Relaxed structures from a DFT study of the etch step *PtCl2 + *Cl → PtCl3(g) (the Pt is an adatom, and takes Cl from the terrace) on Pt(111) with 5.6 Cl per nm² on its terrace

They can include metastable forms and reference structures, such as a clean host or a free molecule. Learned potentials proposed many of the starting structures, and made any amorphous part.

A slab (Cl8Pt65), relaxed in r2SCAN+rVV10 with the first 32 atoms held:
73
Lattice="11.1024 0 0 -5.5512 9.615 0 0 0 22.5" pbc="T T F"
Pt 0 1.603 6
Pt 2.776 1.603 6
Pt 5.551 1.603 6
Pt 8.327 1.603 6
Pt -1.388 4.006 6
Pt 1.388 4.006 6
Pt 4.163 4.006 6
Pt 6.939 4.006 6
Pt -2.776 6.41 6
Pt 0 6.41 6
Pt 2.776 6.41 6
Pt 5.551 6.41 6
Pt -4.163 8.814 6
Pt -1.388 8.814 6
Pt 1.388 8.814 6
Pt 4.163 8.814 6
Pt 1.388 0.801 8.266
Pt 4.163 0.801 8.266
Pt 6.939 0.801 8.266
Pt 9.715 0.801 8.266
Pt 0 3.205 8.266
Pt 2.776 3.205 8.266
Pt 5.551 3.205 8.266
Pt 8.327 3.205 8.266
Pt -1.388 5.609 8.266
Pt 1.388 5.609 8.266
Pt 4.163 5.609 8.266
Pt 6.939 5.609 8.266
Pt -2.776 8.012 8.266
Pt 0 8.012 8.266
Pt 2.776 8.012 8.266
Pt 5.551 8.012 8.266
Pt 2.773 0.037 10.474
Pt 8.34 0.033 10.479
Pt -1.353 2.434 10.504
Pt 4.197 2.443 10.527
Pt 6.923 2.442 10.504
Pt 1.379 2.464 10.524
Pt -2.788 4.843 10.474
Pt -0.038 4.85 10.545
Pt 2.796 4.841 10.476
Pt 1.39 7.243 10.514
Pt -1.364 7.263 10.493
Pt 6.903 7.258 10.497
Pt 0.003 0.022 10.627
Pt 5.56 0.023 10.604
Pt 5.563 4.845 10.626
Pt 4.156 7.236 10.567
Pt 2.799 1.749 12.721
Pt 8.349 1.751 12.676
Pt -2.785 6.56 12.671
Pt 1.408 4.106 12.752
Pt -1.336 4.214 12.792
Pt 6.923 4.21 12.833
Pt 2.809 6.488 12.779
Pt -0.028 6.633 12.814
Pt -4.166 9.015 12.834
Pt -1.348 9.037 12.817
Pt 1.399 8.99 12.816
Pt 0.012 1.799 12.903
Pt 5.592 1.787 12.892
Pt 4.197 4.134 12.865
Pt 5.559 6.616 12.907
Pt 4.208 9.016 12.855
Cl 8.371 3.96 14.728
Cl -2.724 8.83 14.754
Cl 2.816 8.906 14.776
Pt 1.862 5.324 15.021
Cl 5.74 1.589 15.16
Cl 0.152 1.858 15.173
Cl 3.661 4 15.176
Cl -0.018 6.593 15.201
Cl 5.718 6.711 15.173

A slab (Cl8Pt65), relaxed in r2SCAN+rVV10 with the first 32 atoms held:
73
Lattice="11.1024 0 0 -5.5512 9.615 0 0 0 22.5" pbc="T T F"
Pt 0 1.603 6
Pt 2.776 1.603 6
Pt 5.551 1.603 6
Pt 8.327 1.603 6
Pt -1.388 4.006 6
Pt 1.388 4.006 6
Pt 4.163 4.006 6
Pt 6.939 4.006 6
Pt -2.776 6.41 6
Pt 0 6.41 6
Pt 2.776 6.41 6
Pt 5.551 6.41 6
Pt -4.163 8.814 6
Pt -1.388 8.814 6
Pt 1.388 8.814 6
Pt 4.163 8.814 6
Pt 1.388 0.801 8.266
Pt 4.163 0.801 8.266
Pt 6.939 0.801 8.266
Pt 9.715 0.801 8.266
Pt 0 3.205 8.266
Pt 2.776 3.205 8.266
Pt 5.551 3.205 8.266
Pt 8.327 3.205 8.266
Pt -1.388 5.609 8.266
Pt 1.388 5.609 8.266
Pt 4.163 5.609 8.266
Pt 6.939 5.609 8.266
Pt -2.776 8.012 8.266
Pt 0 8.012 8.266
Pt 2.776 8.012 8.266
Pt 5.551 8.012 8.266
Pt -1.343 2.415 10.499
Pt 4.17 2.379 10.514
Pt 6.963 2.398 10.472
Pt 2.796 4.8 10.491
Pt 5.586 4.811 10.507
Pt -4.135 7.171 10.512
Pt -1.342 7.178 10.504
Pt 1.418 7.206 10.496
Pt -5.516 9.609 10.474
Pt -2.732 9.609 10.495
Pt 2.791 9.585 10.491
Pt 1.405 2.388 10.605
Pt -2.756 4.801 10.617
Pt 0.02 4.777 10.559
Pt 4.202 7.216 10.577
Pt 0.008 9.609 10.607
Pt 8.439 1.58 12.674
Pt 4.243 3.98 12.705
Pt -4.052 8.75 12.681
Pt 0.171 1.545 12.821
Pt 5.676 1.519 12.81
Pt 7.092 3.958 12.821
Pt -2.63 6.294 12.835
Pt 0.158 6.343 12.786
Pt 2.914 6.39 12.796
Pt -1.221 8.737 12.825
Pt 4.315 8.716 12.798
Pt 1.56 8.802 12.83
Pt 2.941 1.507 12.872
Pt -1.221 3.933 12.908
Pt 1.543 3.905 12.862
Pt 5.683 6.326 12.879
Cl 10.336 0.431 14.734
Cl 6.111 2.86 14.73
Cl -2.183 7.628 14.742
Cl 2.919 1.298 15.146
Pt 1.587 6.489 15.061
Cl -1.537 3.88 15.163
Cl 1.846 4.274 15.19
Cl 5.546 6.352 15.154
Cl 1.434 8.756 15.217

A slab (Cl8Pt65), relaxed in r2SCAN+rVV10 with the first 32 atoms held:
73
Lattice="11.1024 0 0 -5.5512 9.615 0 0 0 22.5" pbc="T T F"
Pt 0 1.603 6
Pt 2.776 1.603 6
Pt 5.551 1.603 6
Pt 8.327 1.603 6
Pt -1.388 4.006 6
Pt 1.388 4.006 6
Pt 4.163 4.006 6
Pt 6.939 4.006 6
Pt -2.776 6.41 6
Pt 0 6.41 6
Pt 2.776 6.41 6
Pt 5.551 6.41 6
Pt -4.163 8.814 6
Pt -1.388 8.814 6
Pt 1.388 8.814 6
Pt 4.163 8.814 6
Pt 1.388 0.801 8.266
Pt 4.163 0.801 8.266
Pt 6.939 0.801 8.266
Pt 9.715 0.801 8.266
Pt 0 3.205 8.266
Pt 2.776 3.205 8.266
Pt 5.551 3.205 8.266
Pt 8.327 3.205 8.266
Pt -1.388 5.609 8.266
Pt 1.388 5.609 8.266
Pt 4.163 5.609 8.266
Pt 6.939 5.609 8.266
Pt -2.776 8.012 8.266
Pt 0 8.012 8.266
Pt 2.776 8.012 8.266
Pt 5.551 8.012 8.266
Pt -0.014 0.046 10.486
Pt 2.804 0.038 10.499
Pt 5.541 0.015 10.492
Pt 8.347 0.027 10.51
Pt 6.942 2.434 10.467
Pt 1.389 2.468 10.496
Pt -0.016 4.845 10.494
Pt 5.542 4.848 10.488
Pt -4.162 7.249 10.467
Pt 1.391 7.251 10.548
Pt -1.376 2.431 10.605
Pt 4.148 2.425 10.569
Pt 2.805 4.842 10.561
Pt 8.314 4.827 10.558
Pt -1.397 7.222 10.585
Pt 4.161 7.239 10.591
Pt 5.504 1.696 12.713
Pt 1.389 8.834 12.741
Pt -4.151 8.986 12.67
Pt 0 1.798 12.835
Pt 2.8 1.794 12.824
Pt 8.374 1.758 12.777
Pt 6.913 4.138 12.755
Pt 1.36 4.173 12.784
Pt 4.108 4.207 12.827
Pt -0.05 6.507 12.842
Pt -2.768 6.609 12.823
Pt 5.546 6.626 12.797
Pt -1.462 4.168 12.866
Pt 2.82 6.575 12.887
Pt -1.39 8.944 12.86
Pt 4.194 9.008 12.855
Cl 6.997 0.928 14.562
Cl 1.459 1.576 14.769
Cl 5.385 3.892 14.783
Cl 6.996 6.75 14.777
Pt 0.592 5.277 15.094
Cl -1.347 8.873 15.147
Cl 4.372 9.094 15.138
Cl -1.375 4.142 15.246
Cl 2.513 6.424 15.234

A slab (Cl8Pt65), relaxed in r2SCAN+rVV10 with the first 32 atoms held:
73
Lattice="11.1024 0 0 -5.5512 9.615 0 0 0 25" pbc="T T F"
Pt 0 1.603 6
Pt 2.776 1.603 6
Pt 5.551 1.603 6
Pt 8.327 1.603 6
Pt -1.388 4.006 6
Pt 1.388 4.006 6
Pt 4.163 4.006 6
Pt 6.939 4.006 6
Pt -2.776 6.41 6
Pt 0 6.41 6
Pt 2.776 6.41 6
Pt 5.551 6.41 6
Pt -4.163 8.814 6
Pt -1.388 8.814 6
Pt 1.388 8.814 6
Pt 4.163 8.814 6
Pt 1.388 0.801 8.266
Pt 4.163 0.801 8.266
Pt 6.939 0.801 8.266
Pt 9.715 0.801 8.266
Pt 0 3.205 8.266
Pt 2.776 3.205 8.266
Pt 5.551 3.205 8.266
Pt 8.327 3.205 8.266
Pt -1.388 5.609 8.266
Pt 1.388 5.609 8.266
Pt 4.163 5.609 8.266
Pt 6.939 5.609 8.266
Pt -2.776 8.012 8.266
Pt 0 8.012 8.266
Pt 2.776 8.012 8.266
Pt 5.551 8.012 8.266
Pt 2.773 0.038 10.475
Pt 8.34 0.033 10.478
Pt -1.353 2.434 10.505
Pt 4.198 2.445 10.528
Pt 6.923 2.443 10.504
Pt 1.379 2.465 10.525
Pt -2.789 4.845 10.474
Pt 2.796 4.841 10.476
Pt -0.04 4.851 10.546
Pt 1.389 7.244 10.513
Pt -1.364 7.265 10.493
Pt 6.902 7.26 10.497
Pt 0.003 0.024 10.628
Pt 5.559 0.025 10.605
Pt 5.563 4.846 10.628
Pt 4.155 7.237 10.566
Pt 2.798 1.756 12.722
Pt 8.349 1.755 12.675
Pt -2.785 6.566 12.669
Pt 1.407 4.111 12.753
Pt -1.338 4.218 12.794
Pt 6.926 4.214 12.834
Pt 2.809 6.489 12.777
Pt -0.028 6.637 12.813
Pt -4.167 9.021 12.835
Pt -1.349 9.042 12.818
Pt 1.396 8.997 12.816
Pt 0.012 1.804 12.905
Pt 5.591 1.792 12.895
Pt 4.201 4.137 12.868
Pt 5.559 6.62 12.908
Pt 4.206 9.021 12.856
Cl 8.371 3.974 14.732
Cl -2.725 8.836 14.755
Cl 2.815 8.911 14.775
Pt 1.863 5.331 15.02
Cl 5.741 1.595 15.163
Cl 0.152 1.862 15.175
Cl 3.661 4.006 15.178
Cl -0.017 6.6 15.201
Cl 5.717 6.719 15.174

A slab (Cl5Pt64), relaxed in r2SCAN+rVV10 with the first 32 atoms held:
69
Lattice="11.1024 0 0 -5.5512 9.615 0 0 0 25" pbc="T T F"
Pt 0 1.603 6
Pt 2.776 1.603 6
Pt 5.551 1.603 6
Pt 8.327 1.603 6
Pt -1.388 4.006 6
Pt 1.388 4.006 6
Pt 4.163 4.006 6
Pt 6.939 4.006 6
Pt -2.776 6.41 6
Pt 0 6.41 6
Pt 2.776 6.41 6
Pt 5.551 6.41 6
Pt -4.163 8.814 6
Pt -1.388 8.814 6
Pt 1.388 8.814 6
Pt 4.163 8.814 6
Pt 1.388 0.801 8.266
Pt 4.163 0.801 8.266
Pt 6.939 0.801 8.266
Pt 9.715 0.801 8.266
Pt 0 3.205 8.266
Pt 2.776 3.205 8.266
Pt 5.551 3.205 8.266
Pt 8.327 3.205 8.266
Pt -1.388 5.609 8.266
Pt 1.388 5.609 8.266
Pt 4.163 5.609 8.266
Pt 6.939 5.609 8.266
Pt -2.776 8.012 8.266
Pt 0 8.012 8.266
Pt 2.776 8.012 8.266
Pt 5.551 8.012 8.266
Pt 2.772 0.006 10.493
Pt 8.335 0.031 10.521
Pt -1.386 2.412 10.487
Pt 1.391 2.41 10.483
Pt 4.172 2.4 10.508
Pt 6.918 2.398 10.516
Pt -2.77 4.831 10.519
Pt -0.024 4.79 10.537
Pt 2.772 4.817 10.481
Pt 5.573 4.802 10.545
Pt -1.383 7.227 10.487
Pt 1.398 7.224 10.481
Pt 4.172 7.211 10.525
Pt 6.921 7.215 10.531
Pt 0.012 9.602 10.616
Pt 5.544 9.592 10.603
Pt 8.35 1.587 12.732
Pt -2.752 6.36 12.734
Pt 2.755 6.361 12.746
Pt 0.039 1.693 12.792
Pt 2.748 1.664 12.774
Pt 1.425 4.026 12.819
Pt 4.101 4.023 12.786
Pt -1.264 4.07 12.814
Pt 6.85 4.059 12.77
Pt 0.047 6.441 12.754
Pt 5.508 6.446 12.85
Pt 1.362 8.848 12.831
Pt -4.202 8.912 12.813
Pt -1.334 8.879 12.785
Pt 5.507 1.676 12.88
Pt 4.212 8.878 12.856
Cl 8.382 3.303 14.59
Cl -2.73 8.102 14.598
Cl 2.759 8.474 14.736
Cl 5.487 6.196 15.122
Cl 5.318 1.694 15.151

A slab (Cl5Pt64), relaxed in r2SCAN+rVV10 with the first 32 atoms held:
69
Lattice="11.1024 0 0 -5.5512 9.615 0 0 0 25" pbc="T T F"
Pt 0 1.603 6
Pt 2.776 1.603 6
Pt 5.551 1.603 6
Pt 8.327 1.603 6
Pt -1.388 4.006 6
Pt 1.388 4.006 6
Pt 4.163 4.006 6
Pt 6.939 4.006 6
Pt -2.776 6.41 6
Pt 0 6.41 6
Pt 2.776 6.41 6
Pt 5.551 6.41 6
Pt -4.163 8.814 6
Pt -1.388 8.814 6
Pt 1.388 8.814 6
Pt 4.163 8.814 6
Pt 1.388 0.801 8.266
Pt 4.163 0.801 8.266
Pt 6.939 0.801 8.266
Pt 9.715 0.801 8.266
Pt 0 3.205 8.266
Pt 2.776 3.205 8.266
Pt 5.551 3.205 8.266
Pt 8.327 3.205 8.266
Pt -1.388 5.609 8.266
Pt 1.388 5.609 8.266
Pt 4.163 5.609 8.266
Pt 6.939 5.609 8.266
Pt -2.776 8.012 8.266
Pt 0 8.012 8.266
Pt 2.776 8.012 8.266
Pt 5.551 8.012 8.266
Pt 5.563 0.001 10.504
Pt 1.346 2.372 10.535
Pt 4.153 2.391 10.479
Pt 9.7 2.407 10.527
Pt -0.007 4.798 10.486
Pt 2.767 4.806 10.48
Pt 5.535 4.8 10.493
Pt 8.306 4.795 10.501
Pt -1.392 7.208 10.478
Pt -2.794 9.611 10.498
Pt 2.764 9.591 10.523
Pt 5.542 9.592 10.531
Pt 6.952 2.406 10.594
Pt 1.37 7.203 10.555
Pt 4.183 7.213 10.597
Pt 6.939 7.202 10.551
Pt -1.407 3.907 12.743
Pt -2.843 6.449 12.708
Pt -1.414 8.83 12.736
Pt 0.082 1.625 12.803
Pt 2.783 1.6 12.801
Pt 5.444 1.572 12.813
Pt 8.197 1.598 12.812
Pt 4.076 3.94 12.772
Pt 6.833 3.925 12.831
Pt 1.401 3.993 12.776
Pt 2.745 6.324 12.826
Pt 0.062 6.417 12.754
Pt 4.122 8.701 12.814
Pt -4.174 8.821 12.848
Pt 5.442 6.348 12.863
Pt 1.337 8.799 12.864
Cl 9.687 0.814 14.569
Cl -1.374 5.594 14.56
Cl 6.202 5.159 14.805
Cl -3.874 8.831 15.115
Cl 1.1 8.783 15.137

A slab (Cl5Pt64), relaxed in r2SCAN+rVV10 with the first 32 atoms held:
69
Lattice="11.1024 0 0 -5.5512 9.615 0 0 0 25" pbc="T T F"
Pt 0 1.603 6
Pt 2.776 1.603 6
Pt 5.551 1.603 6
Pt 8.327 1.603 6
Pt -1.388 4.006 6
Pt 1.388 4.006 6
Pt 4.163 4.006 6
Pt 6.939 4.006 6
Pt -2.776 6.41 6
Pt 0 6.41 6
Pt 2.776 6.41 6
Pt 5.551 6.41 6
Pt -4.163 8.814 6
Pt -1.388 8.814 6
Pt 1.388 8.814 6
Pt 4.163 8.814 6
Pt 1.388 0.801 8.266
Pt 4.163 0.801 8.266
Pt 6.939 0.801 8.266
Pt 9.715 0.801 8.266
Pt 0 3.205 8.266
Pt 2.776 3.205 8.266
Pt 5.551 3.205 8.266
Pt 8.327 3.205 8.266
Pt -1.388 5.609 8.266
Pt 1.388 5.609 8.266
Pt 4.163 5.609 8.266
Pt 6.939 5.609 8.266
Pt -2.776 8.012 8.266
Pt 0 8.012 8.266
Pt 2.776 8.012 8.266
Pt 5.551 8.012 8.266
Pt 0.016 0.021 10.535
Pt -1.381 2.396 10.481
Pt 1.411 2.389 10.503
Pt 4.175 2.409 10.489
Pt 6.954 2.419 10.471
Pt -2.752 4.805 10.544
Pt 0.01 4.805 10.468
Pt 2.772 4.794 10.525
Pt -4.147 7.203 10.527
Pt -1.41 7.218 10.522
Pt 1.397 7.221 10.484
Pt 4.192 7.221 10.49
Pt 0.009 9.61 10.482
Pt 5.527 4.824 10.583
Pt 2.784 9.579 10.593
Pt -2.761 9.614 10.654
Pt 5.63 1.622 12.719
Pt 1.463 4.08 12.731
Pt 0.042 6.388 12.697
Pt 2.805 6.44 12.747
Pt 0.014 1.548 12.755
Pt 2.843 1.601 12.844
Pt 8.334 1.658 12.783
Pt -1.444 4.044 12.755
Pt 6.962 3.978 12.82
Pt 5.564 6.336 12.803
Pt -4.078 8.834 12.839
Pt 1.432 8.865 12.849
Pt 4.1 8.851 12.82
Pt 4.253 4.004 12.87
Pt -2.752 6.419 12.865
Pt -1.343 8.84 12.855
Cl -0.024 3.211 14.592
Cl 5.517 8.057 14.623
Cl 3.522 2.794 14.834
Cl 0.062 8.616 14.804
Cl -2.684 6.234 15.145

A slab (Cl8Pt65), relaxed in r2SCAN+rVV10 with the first 32 atoms held:
73
Lattice="11.1024 0 0 -5.5512 9.615 0 0 0 25" pbc="T T F"
Pt 0 1.603 6
Pt 2.776 1.603 6
Pt 5.551 1.603 6
Pt 8.327 1.603 6
Pt -1.388 4.006 6
Pt 1.388 4.006 6
Pt 4.163 4.006 6
Pt 6.939 4.006 6
Pt -2.776 6.41 6
Pt 0 6.41 6
Pt 2.776 6.41 6
Pt 5.551 6.41 6
Pt -4.163 8.814 6
Pt -1.388 8.814 6
Pt 1.388 8.814 6
Pt 4.163 8.814 6
Pt 1.388 0.801 8.266
Pt 4.163 0.801 8.266
Pt 6.939 0.801 8.266
Pt 9.715 0.801 8.266
Pt 0 3.205 8.266
Pt 2.776 3.205 8.266
Pt 5.551 3.205 8.266
Pt 8.327 3.205 8.266
Pt -1.388 5.609 8.266
Pt 1.388 5.609 8.266
Pt 4.163 5.609 8.266
Pt 6.939 5.609 8.266
Pt -2.776 8.012 8.266
Pt 0 8.012 8.266
Pt 2.776 8.012 8.266
Pt 5.551 8.012 8.266
Pt 0.015 0.004 10.491
Pt 5.537 0.004 10.491
Pt -1.367 2.413 10.475
Pt 6.92 2.414 10.474
Pt 2.776 4.806 10.527
Pt 8.328 4.78 10.472
Pt -1.368 7.202 10.462
Pt 6.921 7.202 10.461
Pt 2.776 9.607 10.451
Pt 2.776 0.004 10.586
Pt 1.383 2.402 10.583
Pt 4.169 2.401 10.581
Pt 0.019 4.803 10.635
Pt 5.534 4.804 10.635
Pt 1.398 7.213 10.565
Pt 4.154 7.214 10.565
Pt 8.328 1.642 12.614
Pt -2.774 6.37 12.644
Pt 1.388 8.779 12.736
Pt 4.166 8.78 12.737
Pt 0.072 1.641 12.794
Pt 5.482 1.641 12.793
Pt -1.336 4.019 12.834
Pt 6.892 4.018 12.833
Pt -4.131 8.781 12.789
Pt -1.418 8.781 12.789
Pt 2.777 1.58 12.901
Pt 1.43 4.03 12.931
Pt 4.126 4.03 12.926
Pt -0.027 6.36 12.862
Pt 2.778 6.42 12.876
Pt 5.582 6.359 12.861
Cl 6.592 0.674 14.676
Cl 10.066 0.674 14.677
Cl 8.328 3.922 14.778
Cl -0.838 7.468 14.813
Cl 6.385 7.463 14.815
Cl 2.781 1.705 15.236
Pt 2.784 3.999 15.211
Cl 2.778 6.295 15.217
Cl 2.816 4.013 17.476

A slab (Cl8Pt65), relaxed in r2SCAN+rVV10 with the first 32 atoms held:
73
Lattice="11.1024 0 0 -5.5512 9.615 0 0 0 25" pbc="T T F"
Pt 0 1.603 6
Pt 2.776 1.603 6
Pt 5.551 1.603 6
Pt 8.327 1.603 6
Pt -1.388 4.006 6
Pt 1.388 4.006 6
Pt 4.163 4.006 6
Pt 6.939 4.006 6
Pt -2.776 6.41 6
Pt 0 6.41 6
Pt 2.776 6.41 6
Pt 5.551 6.41 6
Pt -4.163 8.814 6
Pt -1.388 8.814 6
Pt 1.388 8.814 6
Pt 4.163 8.814 6
Pt 1.388 0.801 8.266
Pt 4.163 0.801 8.266
Pt 6.939 0.801 8.266
Pt 9.715 0.801 8.266
Pt 0 3.205 8.266
Pt 2.776 3.205 8.266
Pt 5.551 3.205 8.266
Pt 8.327 3.205 8.266
Pt -1.388 5.609 8.266
Pt 1.388 5.609 8.266
Pt 4.163 5.609 8.266
Pt 6.939 5.609 8.266
Pt -2.776 8.012 8.266
Pt 0 8.012 8.266
Pt 2.776 8.012 8.266
Pt 5.551 8.012 8.266
Pt -0.001 0.01 10.476
Pt 2.804 0.027 10.534
Pt 5.548 0.011 10.492
Pt -1.381 2.417 10.491
Pt 6.923 2.421 10.472
Pt 2.769 4.813 10.528
Pt 8.323 4.796 10.485
Pt -1.381 7.209 10.466
Pt 1.397 7.216 10.55
Pt 6.91 7.204 10.467
Pt 2.785 9.605 10.463
Pt 1.372 2.407 10.572
Pt 4.168 2.42 10.57
Pt 0.006 4.811 10.634
Pt 5.533 4.799 10.621
Pt 4.159 7.207 10.619
Pt 8.359 1.643 12.63
Pt -2.816 6.427 12.679
Pt -4.165 8.807 12.716
Pt 1.39 8.773 12.71
Pt 0.057 1.633 12.811
Pt 5.47 1.678 12.763
Pt -1.349 4.044 12.837
Pt 6.874 4.062 12.817
Pt -0.052 6.385 12.847
Pt -1.457 8.814 12.778
Pt 4.195 8.787 12.797
Pt 2.76 1.595 12.875
Pt 1.411 4.034 12.913
Pt 4.116 4.067 12.924
Pt 2.762 6.436 12.893
Pt 5.564 6.431 12.924
Cl 6.769 0.755 14.58
Cl 10.323 0.503 14.757
Cl 8.365 3.904 14.761
Cl -0.833 7.557 14.793
Cl 6.075 6.66 15.136
Cl 2.826 1.695 15.213
Pt 2.743 3.989 15.197
Cl 2.616 6.278 15.22
Cl 2.717 3.984 17.459

A slab (Cl8Pt65), relaxed in r2SCAN+rVV10 with the first 32 atoms held:
73
Lattice="11.1024 0 0 -5.5512 9.615 0 0 0 25" pbc="T T F"
Pt 0 1.603 6
Pt 2.776 1.603 6
Pt 5.551 1.603 6
Pt 8.327 1.603 6
Pt -1.388 4.006 6
Pt 1.388 4.006 6
Pt 4.163 4.006 6
Pt 6.939 4.006 6
Pt -2.776 6.41 6
Pt 0 6.41 6
Pt 2.776 6.41 6
Pt 5.551 6.41 6
Pt -4.163 8.814 6
Pt -1.388 8.814 6
Pt 1.388 8.814 6
Pt 4.163 8.814 6
Pt 1.388 0.801 8.266
Pt 4.163 0.801 8.266
Pt 6.939 0.801 8.266
Pt 9.715 0.801 8.266
Pt 0 3.205 8.266
Pt 2.776 3.205 8.266
Pt 5.551 3.205 8.266
Pt 8.327 3.205 8.266
Pt -1.388 5.609 8.266
Pt 1.388 5.609 8.266
Pt 4.163 5.609 8.266
Pt 6.939 5.609 8.266
Pt -2.776 8.012 8.266
Pt 0 8.012 8.266
Pt 2.776 8.012 8.266
Pt 5.551 8.012 8.266
Pt 2.734 0.018 10.541
Pt 5.546 0.018 10.471
Pt -1.385 2.407 10.463
Pt 6.937 2.421 10.544
Pt 0.048 4.796 10.51
Pt 2.795 4.815 10.525
Pt 8.296 4.792 10.505
Pt -4.148 7.188 10.514
Pt -1.38 7.193 10.461
Pt 4.15 7.218 10.54
Pt 2.758 9.612 10.476
Pt 5.548 9.612 10.484
Pt 1.386 2.404 10.56
Pt 4.184 2.406 10.57
Pt 5.526 4.827 10.628
Pt 1.37 7.213 10.617
Pt 8.266 1.678 12.706
Pt -1.366 3.989 12.695
Pt -2.775 6.409 12.748
Pt -1.397 8.801 12.69
Pt 4.134 8.791 12.699
Pt 5.475 1.613 12.836
Pt 0.073 1.673 12.754
Pt 0.018 6.432 12.823
Pt -4.13 8.823 12.792
Pt 1.352 8.806 12.806
Pt 2.781 1.588 12.871
Pt 4.118 4.018 12.917
Pt 6.902 4.005 12.912
Pt 1.401 4.062 12.868
Pt 2.795 6.429 12.876
Pt 5.576 6.357 12.861
Cl 9.73 0.945 14.572
Cl 6.212 0.353 14.793
Cl -1.328 6.159 14.761
Cl 6.185 7.689 14.785
Cl 2.72 1.7 15.209
Cl 6.951 3.947 15.181
Pt 2.726 3.993 15.178
Cl 2.769 6.288 15.211
Cl 2.504 3.998 17.43
